Relaxed structures from a DFT study of the gas-phase abstraction TiCl4 + SiCl3 → TiCl3 + SiCl4

They can include metastable forms and fragments. Learned potentials proposed many of the starting structures.

The products' complex (7 Cl, 1 Si and 1 Ti atoms, doublet), relaxed in ωB97X-D3(BJ):
9
pbc="F F F"
Ti 0.21 -1.563 1.084
Cl -1.404 -2.072 -0.368
Cl -0.514 -1.735 3.186
Cl 0.954 0.178 -2.057
Cl 2.35 -1.917 0.673
Cl 0.071 0.944 1.029
Si -0.143 1.455 -0.982
Cl -2.085 1.383 -1.438
Cl 0.561 3.328 -1.127

The reactants' complex (7 Cl, 1 Si and 1 Ti atoms, doublet), relaxed in ωB97X-D3(BJ):
9
pbc="F F F"
Ti -0.79 1.192 0.058
Cl 0.356 1.196 1.912
Cl 0.435 1.423 -1.73
Cl -1.992 3.004 0.144
Cl -2.24 -0.431 -0.073
Cl 2.74 -0.684 0.016
Si 0.783 -1.181 -0.058
Cl 0.388 -2.156 -1.784
Cl 0.319 -2.363 1.516
